Relaxed structures from a DFT study of an O vacancy near the interface of amorphous HfO2 on amorphous In3GaZn2O8

They can include metastable forms and reference structures, such as a clean host or a free molecule. Learned potentials proposed many of the starting structures, and made any amorphous part.

A periodic cell (Ga10Hf40In30O159Zn20, charge +2), relaxed in r2SCAN:
259
Lattice="11 0 0 0 11 0 0 0 26.6804" pbc="T T T"
O 4.282 5.764 0.304
In 1.683 9.278 0.257
O 5.032 0.035 0.517
Ga 0.813 4.096 0.73
O 3.439 8.288 0.711
O 10.459 5.389 0.856
In 9.617 1.83 0.963
Zn 5.03 1.905 1.087
O 0.37 7.795 1.122
O 6.96 5.315 1.416
Zn 6.874 7.401 1.401
O 7.355 9.648 1.469
O 8.824 7.35 1.613
In 9.582 9.388 1.786
O 0.56 2.63 1.905
O 0.666 10.228 1.895
In 1.85 0.965 1.997
O 1.909 5.072 1.958
In 4.834 9.526 1.96
In 3.627 6.526 2.1
Zn 7.175 0.423 2.262
In 8.85 5.246 2.305
O 3.544 2.162 2.42
Ga 0.704 6.469 2.399
O 9.188 0.394 2.463
O 6.396 2.287 2.502
Zn 5.903 4.134 2.47
O 9.112 3.185 2.746
O 5.352 7.622 2.744
O 3.1 10.42 2.93
Zn 2.997 3.815 3.242
O 2.085 7.342 3.302
O 4.564 5.04 3.467
O 5.749 10.723 3.544
O 10.478 5.889 3.635
In 1.512 9.257 3.69
Zn 4.208 0.871 3.842
O 10.244 9.089 3.889
Zn 7.713 2.432 3.963
In 10.972 3.389 3.962
O 0.679 1.262 4.228
O 7.858 5.607 4.217
In 9.911 0.142 4.479
In 9.193 7.365 4.606
In 5.739 6.593 4.652
O 1.845 3.921 4.752
O 7.972 0.691 4.936
O 7.249 8.098 4.864
In 6.606 9.949 5.31
O 3.474 1.313 5.516
O 9.758 3.623 5.614
O 7.024 3.088 5.686
O 3.811 6.931 5.694
Ga 8.059 4.638 5.832
O 1.839 9.349 5.753
In 2.624 5.237 6.14
In 1.517 1.091 6.202
O 6.298 5.511 6.347
O 4.734 9.69 6.384
O 10.603 0.056 6.481
O 9.885 7.85 6.508
Ga 3.316 8.48 6.55
Ga 4.239 0.395 6.939
Zn 5.474 3.586 6.88
Zn 0.23 9.171 6.851
In 7.627 1.423 6.954
O 7.466 10.341 7.188
O 5.555 1.573 7.395
O 0.99 5.466 7.365
O 3.806 4.271 7.514
O 8.79 5.23 7.466
In 10.568 3.921 7.618
O 2.708 0.287 7.939
O 0.838 2.211 7.914
Ga 9.174 6.957 7.901
O 9.091 2.301 8.095
Zn 6.357 6.046 8.151
O 2.778 8.095 8.3
In 10.332 0.589 8.558
O 7.59 7.501 8.75
O 0.426 9.732 8.722
O 6.316 4.09 8.821
Zn 1.498 6.645 8.792
In 6.989 9.619 9.035
O 10.491 6.963 9.248
Zn 2.15 1.92 9.319
Zn 5.421 1.347 9.392
O 4.996 10.416 9.548
In 4.278 4.493 9.564
In 2.513 9.802 9.558
O 7.284 1.256 9.67
In 8.022 3.384 9.737
O 9.018 10.018 9.723
O 10.076 4.223 9.787
O 5.268 6.424 9.804
O 3.977 2.459 9.861
Ga 10.407 8.747 10.047
O 2.581 5.807 10.253
O 10.463 1.076 10.602
O 2.266 0.476 10.788
Ga 9.863 5.876 10.796
O 1.046 8.525 10.928
In 7.035 7.014 10.954
In 3.833 7.231 11.135
O 6.595 9.017 11.09
In 8.476 0.569 11.198
O 1.687 3.016 11.152
O 8.075 5.26 11.21
O 9.237 7.686 11.284
In 10.646 2.996 11.546
O 3.547 9.179 11.533
Ga 5.152 10.135 11.475
O 8.531 2.672 11.746
In 3.548 1.949 11.893
Zn 0.755 0.326 11.953
O 4.079 4.138 12.019
In 2.04 4.844 12.096
O 5.423 0.889 12.195
O 10.886 5.191 12.216
O 5.434 6.757 12.526
Zn 8.166 4.164 12.942
O 7.946 10.585 12.898
In 1.211 8.373 12.96
O 10.757 9.996 13.032
In 9.085 8.711 13.086
Ga 5.054 5.086 13.225
O 2.599 6.681 13.197
O 10.883 1.724 13.301
O 2.666 1.048 13.598
O 5.231 9.846 13.655
O 6.469 4.086 13.751
O 10.637 7.342 13.931
O 1.423 3.986 13.976
Zn 5.902 8.039 13.96
Hf 6.42 0.411 14.09
O 7.73 7.591 14.069
Zn 3.437 10.376 14.306
Zn 9.982 0.31 14.373
O 9.345 4.346 14.497
Hf 0.048 5.471 14.481
Hf 1.334 2.096 14.731
O 2.224 8.834 14.749
O 4.383 5.299 14.969
O 5.304 1.917 15.064
O 8.267 0.517 15.177
Hf 3.168 6.975 15.296
O 0.571 0.286 15.608
Zn 8.43 6.707 15.576
O 4.91 7.981 15.638
Hf 5.889 3.876 15.728
O 1.542 5.967 15.893
O 2.748 2.355 16.175
O 6.059 10.76 16.151
O 7.535 2.756 16.344
O 3.265 10.715 16.275
O 0.247 3.205 16.43
O 7.107 5.381 16.351
O 10.085 5.869 16.369
Hf 9.268 3.833 16.537
Hf 1.46 9.83 16.661
Hf 4.432 1.248 16.822
O 7.666 7.912 16.997
Hf 7.799 0.739 17.098
Hf 5.818 8.915 17.165
O 2.568 7.881 17.307
O 10.835 8.437 17.251
O 4.848 3.4 17.371
O 9.466 10.652 17.608
Hf 0.76 6.689 17.706
Hf 1.827 3.186 17.777
O 9.235 2.03 18.016
O 8.757 4.664 18.248
Hf 7.028 6.077 18.274
Hf 9.062 8.783 18.32
O 6.101 1.287 18.38
O 5.349 7.303 18.387
O 4.549 9.86 18.486
O 7.239 9.944 18.492
O 1.358 10.649 18.478
O 3.376 1.919 18.619
O 1.864 5.022 18.579
O 0.924 2.061 19.105
Hf 10.497 0.581 19.173
O 6.412 4.481 19.214
O 10.661 6.207 19.42
Hf 3.609 8.153 19.405
Hf 5.155 2.92 19.452
Hf 8.385 3.142 19.52
O 8.235 7.184 19.468
O 1.554 7.776 19.685
O 10.027 9.479 19.941
Hf 5.904 10.63 20.008
Hf 2.489 0.711 20.065
O 3.6 6.429 20.475
O 9.67 1.868 20.576
Hf 1.417 5.723 20.593
O 4.565 1.07 20.664
O 6.873 2.522 20.693
O 2.724 9.757 20.735
O 8.735 4.452 20.915
O 5.046 8.992 20.903
O 0.606 0.226 20.956
Hf 9.314 6.345 21.019
O 4.329 3.734 21.111
O 0.505 4.05 21.133
Hf 0.697 9.113 21.179
O 7.347 10.638 21.315
O 2.282 1.956 21.686
O 0.069 7.005 21.85
Hf 0.26 2.264 21.966
O 8.141 7.607 22.109
Hf 4.285 5.575 22.213
Hf 7.383 3.691 22.33
O 6.306 5.388 22.355
O 2.217 5.75 22.484
Hf 3.859 9.204 22.62
Hf 8.227 9.544 22.636
Hf 4.104 2.191 22.659
O 1.927 8.619 22.81
O 10.236 9.439 22.756
O 4.203 0.1 23.1
O 8.66 5.276 23.207
O 8.865 2.616 23.321
O 4.695 7.42 23.261
O 6.128 2.44 23.361
O 3.95 4.092 23.581
O 0.61 0.675 23.709
O 0.404 3.237 23.779
Hf 7.207 6.676 23.833
Hf 1.282 6.919 23.812
O 7.218 8.719 24.204
O 8.608 10.935 24.232
O 3.204 1.877 24.557
Hf 9.739 4.169 24.573
Hf 7.518 1.689 24.739
Hf 10.504 10.28 24.668
O 10.84 5.939 24.847
O 3.705 9.255 24.848
O 6.12 0.2 24.93
O 5.693 5.81 24.971
O 2.734 6.329 25.025
Hf 1.158 1.887 25.245
O 0.555 8.519 25.229
Hf 4.111 0.163 25.279
O 8.021 3.525 25.523
O 8.305 6.406 25.541
Hf 3.825 4.329 25.575
Hf 4.413 7.405 25.59
Hf 7.258 9.882 26.073
O 10.826 0.567 26.194
O 10.586 3.102 26.191
O 9.259 9.169 26.217
O 5.251 3.167 26.345
O 2.132 3.536 26.254
Zn 6.716 4.715 26.289
Hf 9.988 7.131 26.348
O 2.362 0.341 26.503
O 6.013 8.284 26.508
O 7.917 0.954 26.656

A periodic cell (Ga10Hf40In30O159Zn20, charge +2), relaxed in HSE06:
259
Lattice="11 0 0 0 11 0 0 0 26.6804" pbc="T T T"
O 4.279 5.804 0.304
In 1.68 9.273 0.257
O 5.009 0.058 0.535
Ga 0.81 4.092 0.739
O 3.445 8.317 0.704
O 10.466 5.394 0.865
In 9.633 1.822 0.965
Zn 5.033 1.92 1.111
O 0.379 7.8 1.113
O 6.993 5.33 1.419
Zn 6.878 7.415 1.401
O 7.369 9.665 1.459
O 8.835 7.371 1.596
In 9.584 9.401 1.784
In 1.879 0.956 1.944
O 0.584 2.609 1.903
O 1.911 5.087 1.945
O 0.67 10.232 1.89
In 4.825 9.545 1.962
In 3.634 6.551 2.096
Zn 7.175 0.422 2.279
In 8.871 5.261 2.318
O 3.54 2.159 2.442
Ga 0.709 6.478 2.393
O 9.195 0.402 2.466
O 6.42 2.304 2.506
Zn 5.923 4.154 2.459
O 5.348 7.647 2.743
O 9.149 3.202 2.751
O 3.087 10.424 2.925
Zn 3 3.839 3.221
O 2.091 7.368 3.27
O 4.575 5.064 3.443
O 10.469 5.952 3.626
O 5.736 10.725 3.554
In 1.505 9.265 3.679
Zn 4.176 0.861 3.865
O 10.236 9.105 3.885
Zn 7.739 2.441 3.962
In 10.99 3.351 3.975
O 7.871 5.62 4.22
O 0.652 1.269 4.277
In 9.905 0.14 4.486
In 9.185 7.386 4.605
O 1.844 3.967 4.723
In 5.733 6.6 4.651
O 7.974 0.685 4.932
O 7.239 8.105 4.858
In 6.593 9.947 5.311
O 3.447 1.272 5.55
O 9.776 3.647 5.608
O 7.046 3.092 5.688
O 3.796 6.922 5.695
O 1.825 9.34 5.739
Ga 8.072 4.645 5.826
In 2.618 5.228 6.147
In 1.505 1.032 6.229
O 6.305 5.519 6.331
O 4.723 9.68 6.381
O 10.589 0.031 6.491
O 9.879 7.823 6.508
Ga 3.301 8.476 6.543
In 7.621 1.421 6.941
Zn 5.49 3.591 6.883
Zn 0.218 9.154 6.851
Ga 4.241 0.375 6.968
O 7.443 10.35 7.183
O 5.555 1.573 7.38
O 0.999 5.424 7.382
O 3.824 4.296 7.51
O 8.792 5.213 7.469
In 10.568 3.895 7.61
O 0.834 2.181 7.914
Ga 9.182 6.932 7.904
O 2.71 0.251 7.966
O 9.094 2.28 8.07
Zn 6.356 6.036 8.143
O 2.738 8.098 8.284
In 10.318 0.582 8.559
O 7.596 7.488 8.741
O 0.393 9.722 8.728
O 6.321 4.094 8.828
Zn 1.499 6.618 8.796
In 7.009 9.591 9.023
Zn 2.149 1.897 9.327
O 10.488 6.958 9.26
Zn 5.443 1.371 9.385
O 5.085 10.437 9.519
In 4.278 4.487 9.555
In 2.457 9.777 9.57
O 7.301 1.334 9.692
In 8.036 3.396 9.726
O 8.999 10.028 9.73
O 10.069 4.214 9.781
O 5.26 6.407 9.806
O 3.975 2.463 9.863
Ga 10.384 8.744 10.056
O 2.589 5.799 10.267
O 10.453 1.07 10.599
O 2.259 0.46 10.796
Ga 9.859 5.868 10.799
In 7.019 6.993 10.937
O 1.014 8.569 10.96
O 6.594 8.982 11.084
In 8.467 0.598 11.193
O 1.683 3.008 11.155
O 8.076 5.268 11.207
In 3.84 7.207 11.152
O 9.231 7.684 11.283
O 3.575 9.162 11.438
Ga 5.167 10.13 11.429
In 10.652 2.988 11.538
O 8.558 2.69 11.745
In 3.54 1.934 11.884
Zn 0.733 0.312 11.955
O 4.063 4.122 12.036
In 2.039 4.829 12.098
O 5.401 0.869 12.183
O 10.893 5.181 12.204
O 5.431 6.733 12.527
Zn 8.157 4.155 12.943
O 7.923 10.601 12.869
In 1.164 8.348 12.981
In 9.052 8.724 13.061
O 10.728 9.981 13.052
Ga 5.038 5.07 13.235
O 2.59 6.684 13.187
O 10.89 1.716 13.3
O 2.673 1.058 13.599
O 5.214 9.841 13.651
O 6.46 4.081 13.753
O 10.604 7.32 13.921
Zn 5.889 8.036 13.948
O 1.417 3.984 13.974
Hf 6.407 0.395 14.083
O 7.726 7.646 14.1
Zn 3.427 10.377 14.312
Zn 9.985 0.309 14.388
O 9.34 4.349 14.501
Hf 0.043 5.459 14.479
Hf 1.338 2.091 14.728
O 2.212 8.831 14.737
O 4.386 5.298 14.976
O 5.31 1.909 15.066
O 8.252 0.482 15.172
Hf 3.161 6.978 15.293
O 0.578 0.288 15.612
Zn 8.432 6.716 15.575
O 4.904 7.973 15.637
Hf 5.9 3.868 15.729
O 1.535 5.971 15.881
O 2.741 2.361 16.183
O 6.049 10.753 16.155
O 7.544 2.742 16.332
O 3.259 10.718 16.281
O 0.238 3.203 16.43
O 7.128 5.363 16.357
O 10.09 5.864 16.368
Hf 9.262 3.837 16.537
Hf 1.464 9.828 16.669
Hf 4.429 1.257 16.82
O 7.666 7.893 17.019
Hf 7.791 0.731 17.092
Hf 5.818 8.902 17.163
O 2.552 7.881 17.289
O 10.83 8.436 17.26
O 4.865 3.377 17.367
O 9.456 10.65 17.619
Hf 0.759 6.688 17.698
Hf 1.813 3.183 17.779
O 9.219 2.022 18.023
O 8.767 4.661 18.255
Hf 7.042 6.069 18.279
Hf 9.06 8.783 18.33
O 6.092 1.273 18.382
O 5.354 7.29 18.387
O 4.552 9.834 18.488
O 7.232 9.936 18.483
O 1.351 10.654 18.479
O 3.373 1.932 18.623
O 1.856 5.022 18.57
O 0.923 2.057 19.111
Hf 10.494 0.58 19.178
O 6.424 4.46 19.201
O 10.673 6.221 19.425
Hf 3.628 8.141 19.424
Hf 5.16 2.909 19.459
Hf 8.389 3.142 19.525
O 8.242 7.179 19.477
O 1.576 7.773 19.691
O 10.034 9.486 19.942
Hf 5.896 10.62 19.999
Hf 2.483 0.717 20.065
O 3.606 6.408 20.479
O 9.678 1.875 20.579
Hf 1.427 5.732 20.592
O 4.563 1.063 20.656
O 6.879 2.518 20.694
O 2.723 9.764 20.739
O 8.72 4.458 20.916
O 5.032 8.982 20.901
O 0.608 0.231 20.954
Hf 9.327 6.339 21.022
O 4.357 3.727 21.13
O 0.506 4.064 21.135
Hf 0.704 9.115 21.177
O 7.339 10.606 21.303
O 2.287 1.962 21.684
O 0.082 7.01 21.849
Hf 0.268 2.276 21.96
O 8.162 7.601 22.117
Hf 4.286 5.574 22.23
Hf 7.379 3.694 22.334
O 6.309 5.395 22.371
O 2.222 5.754 22.485
Hf 3.856 9.214 22.625
Hf 8.234 9.539 22.632
Hf 4.108 2.192 22.668
O 1.928 8.623 22.809
O 10.242 9.444 22.754
O 4.215 0.106 23.107
O 8.664 5.271 23.201
O 8.855 2.624 23.327
O 4.683 7.429 23.256
O 6.131 2.438 23.367
O 3.955 4.091 23.597
O 0.607 0.687 23.703
O 0.387 3.241 23.781
Hf 7.223 6.674 23.835
Hf 1.287 6.924 23.81
O 7.232 8.715 24.2
O 8.611 10.928 24.224
O 3.2 1.869 24.561
Hf 9.729 4.183 24.584
Hf 7.531 1.689 24.736
Hf 10.514 10.286 24.661
O 10.849 5.947 24.849
O 3.712 9.266 24.839
O 6.127 0.206 24.952
O 5.698 5.834 24.977
O 2.747 6.339 25.019
Hf 1.153 1.902 25.233
O 0.567 8.53 25.227
Hf 4.117 0.167 25.286
O 8.008 3.529 25.512
O 8.327 6.39 25.531
Hf 3.811 4.364 25.586
Hf 4.422 7.426 25.589
Hf 7.283 9.886 26.067
O 10.832 0.58 26.18
O 10.578 3.109 26.201
O 2.122 3.547 26.247
O 9.278 9.175 26.213
Zn 6.714 4.722 26.296
O 5.221 3.219 26.397
Hf 9.994 7.136 26.356
O 2.357 0.33 26.5
O 6.023 8.304 26.502
O 7.946 0.96 26.643

A periodic cell (Ga10Hf40In30O159Zn20), relaxed in HSE06:
259
Lattice="11 0 0 0 11 0 0 0 26.6804" pbc="T T T"
O 4.281 5.737 0.288
In 1.698 9.275 0.306
O 4.939 0.004 0.504
Ga 0.808 4.054 0.74
O 3.461 8.269 0.684
O 10.487 5.377 0.866
In 9.606 1.807 0.962
Zn 4.969 1.86 1.099
O 0.395 7.772 1.099
O 6.977 5.294 1.407
Zn 6.884 7.411 1.426
O 7.422 9.648 1.432
O 8.843 7.332 1.523
In 9.619 9.364 1.809
O 0.513 2.608 1.902
O 0.701 10.203 1.93
O 1.922 5.035 1.958
In 4.778 9.524 1.984
In 3.66 6.49 2.089
Zn 7.209 0.364 2.325
In 8.856 5.267 2.308
In 1.727 0.974 2.366
O 3.486 2.14 2.448
Ga 0.727 6.442 2.38
O 9.225 0.378 2.479
O 6.349 2.222 2.528
Zn 5.933 4.096 2.465
O 9.091 3.207 2.746
O 5.357 7.622 2.734
O 3.09 10.388 3.033
Zn 3 3.821 3.31
O 2.12 7.312 3.258
O 4.588 5.025 3.444
O 10.502 5.873 3.63
O 5.776 10.655 3.555
Zn 4.299 0.887 3.822
In 1.551 9.172 3.824
O 10.269 9.047 3.897
Zn 7.732 2.401 3.954
In 10.925 3.493 3.995
O 7.889 5.621 4.221
O 0.642 1.343 4.276
In 9.951 0.087 4.542
In 5.747 6.571 4.66
In 9.224 7.36 4.694
O 1.828 3.916 4.826
O 8.01 0.656 4.946
O 7.253 8.065 4.907
In 6.638 9.914 5.36
O 3.487 1.357 5.463
O 7.057 3.072 5.669
O 9.773 3.699 5.687
Ga 8.063 4.65 5.843
O 3.861 6.872 5.769
O 1.882 9.121 5.883
In 1.536 1.342 6.236
In 2.597 5.238 6.235
O 6.298 5.463 6.338
O 4.747 9.705 6.404
O 10.732 0.089 6.544
O 9.886 7.961 6.567
Ga 3.419 8.412 6.654
Zn 5.487 3.568 6.84
Ga 4.25 0.432 6.859
In 7.649 1.427 6.939
Zn 0.304 9.206 6.995
O 7.476 10.364 7.234
O 5.579 1.557 7.41
O 3.803 4.178 7.503
O 8.761 5.349 7.465
O 1.004 5.536 7.484
In 10.531 4.013 7.688
O 2.74 0.418 7.892
Ga 9.141 7.083 7.949
O 0.838 2.327 7.974
O 9.066 2.299 8.132
Zn 6.492 6.011 8.139
O 2.998 8.099 8.496
In 10.36 0.604 8.591
O 6.362 4.046 8.816
O 7.548 7.585 8.784
O 0.553 9.767 8.915
Zn 1.4 6.677 8.999
In 7.067 9.707 9.119
O 10.397 7.015 9.297
Zn 5.415 1.31 9.39
Zn 2.143 2.059 9.396
In 4.351 4.461 9.51
In 2.663 9.988 9.464
O 4.951 10.382 9.636
O 5.339 6.39 9.75
O 7.273 1.15 9.772
In 8.014 3.32 9.782
O 10.02 4.25 9.822
O 9.111 10.028 9.774
O 4.026 2.474 9.936
O 2.7 5.653 10.225
Ga 10.547 8.782 10.28
O 10.469 1.196 10.581
In 3.758 7.404 10.59
O 2.342 0.524 10.794
Ga 9.805 5.907 10.814
O 1.257 7.91 10.795
In 6.991 7.064 10.99
O 1.661 3.012 11.208
O 8.016 5.288 11.23
O 6.655 9.107 11.187
In 8.561 0.543 11.253
O 9.191 7.669 11.335
In 10.622 3.065 11.586
O 3.528 9.136 11.627
Ga 5.137 10.126 11.574
O 8.518 2.678 11.791
Zn 0.785 0.402 11.889
In 3.598 1.967 11.954
In 2.064 4.854 12.087
O 4.035 4.072 12.185
O 10.884 5.223 12.214
O 10.858 9.711 12.227
O 5.451 0.888 12.273
O 5.314 6.811 12.473
In 1.34 8.279 12.826
Zn 8.123 4.221 12.938
In 9.157 8.689 13.109
O 8.223 10.677 13.096
Ga 5.015 5.168 13.227
O 10.82 1.627 13.265
O 2.299 6.482 13.481
O 2.619 1.021 13.585
O 5.25 9.874 13.699
O 6.441 4.181 13.788
Zn 5.85 8.026 13.931
O 1.311 3.903 13.959
O 10.679 7.449 13.977
O 7.713 7.695 14.115
Hf 6.407 0.455 14.188
Zn 3.417 10.348 14.309
Zn 9.758 0.453 14.376
O 9.349 4.442 14.469
Hf 0.112 5.537 14.464
Hf 1.277 2.048 14.695
O 2.188 8.827 14.718
O 4.376 5.356 15.008
O 5.291 1.948 15.067
O 8.156 0.647 15.349
Hf 3.114 6.978 15.361
O 0.427 0.178 15.479
Zn 8.398 6.755 15.591
O 4.863 8.012 15.645
Hf 5.837 3.935 15.734
O 1.546 5.88 16.018
O 2.7 2.335 16.1
O 5.975 10.798 16.178
O 3.162 10.733 16.268
O 7.475 2.833 16.396
O 7.089 5.413 16.379
O 10.083 5.925 16.353
O 0.189 3.248 16.463
Hf 9.193 3.897 16.481
Hf 1.387 9.835 16.625
Hf 4.389 1.243 16.822
O 7.64 7.951 17.038
Hf 5.798 8.944 17.159
Hf 7.757 0.932 17.279
O 4.751 3.391 17.33
O 2.487 7.911 17.307
O 10.784 8.434 17.326
Hf 1.899 3.234 17.694
Hf 0.703 6.66 17.724
O 9.416 10.733 17.661
O 9.256 2.145 18.156
O 8.732 4.684 18.214
O 5.935 1.27 18.333
Hf 7.076 6.064 18.332
Hf 8.992 8.855 18.339
O 5.333 7.382 18.397
O 1.278 10.789 18.415
O 4.502 9.883 18.48
O 7.203 10.011 18.522
O 3.277 1.911 18.598
O 1.929 5.021 18.602
O 0.752 2.287 19.023
Hf 10.473 0.598 19.183
O 6.018 4.817 19.296
Hf 5.226 3.017 19.426
O 10.671 5.792 19.436
Hf 3.614 8.146 19.37
Hf 9.961 3.642 19.548
O 8.367 7.196 19.472
O 1.451 7.666 19.657
O 10.02 9.514 19.952
Hf 5.867 10.685 20.013
Hf 2.494 0.698 20.069
O 6.798 2.462 20.51
O 3.564 6.473 20.523
Hf 1.482 5.714 20.61
O 2.668 9.702 20.65
O 4.476 1.033 20.67
O 9.779 1.905 20.689
O 8.626 4.495 20.718
O 0.628 0.205 20.943
O 5.02 9.006 20.86
O 4.265 3.684 21.105
O 0.382 3.987 21.093
Hf 9.274 6.327 21.154
Hf 0.677 9.078 21.167
O 7.279 10.606 21.37
O 2.257 1.944 21.684
O 0.093 6.973 21.796
Hf 7.434 3.476 22.041
Hf 0.273 2.105 22.128
O 8.037 7.594 22.073
Hf 4.358 5.498 22.188
O 6.375 5.197 22.379
O 2.229 5.64 22.486
Hf 4.121 2.159 22.642
Hf 3.885 9.125 22.594
O 10.228 9.389 22.746
Hf 8.203 9.514 22.654
O 1.95 8.552 22.762
O 8.836 5.33 23.041
O 4.157 0.042 23.066
O 6.16 2.331 23.247
O 8.897 2.587 23.248
O 4.77 7.34 23.175
O 4.02 4.062 23.587
O 0.579 0.66 23.697
O 0.427 3.22 23.815
Hf 7.251 6.565 23.8
Hf 1.343 6.864 23.822
O 7.269 8.622 24.222
O 8.624 10.888 24.21
O 3.231 1.862 24.541
Hf 9.718 4.183 24.546
Hf 7.527 1.659 24.673
Hf 10.516 10.215 24.692
O 3.81 9.165 24.764
O 6.136 0.158 24.919
O 10.925 5.889 24.856
O 5.745 5.802 24.985
O 2.803 6.29 24.989
Hf 4.101 0.1 25.225
O 0.587 8.47 25.21
Hf 1.168 1.839 25.293
O 7.99 3.506 25.416
O 8.423 6.23 25.44
Hf 3.817 4.293 25.572
Hf 4.478 7.373 25.601
Hf 7.297 9.861 26.059
O 2.297 0.183 26.25
O 10.787 0.539 26.172
O 10.561 3.087 26.178
O 9.29 9.119 26.166
O 2.127 3.492 26.254
Zn 6.716 4.649 26.301
Hf 10.027 7.097 26.335
O 5.233 3.159 26.379
O 6.056 8.267 26.505
O 7.936 0.95 26.593
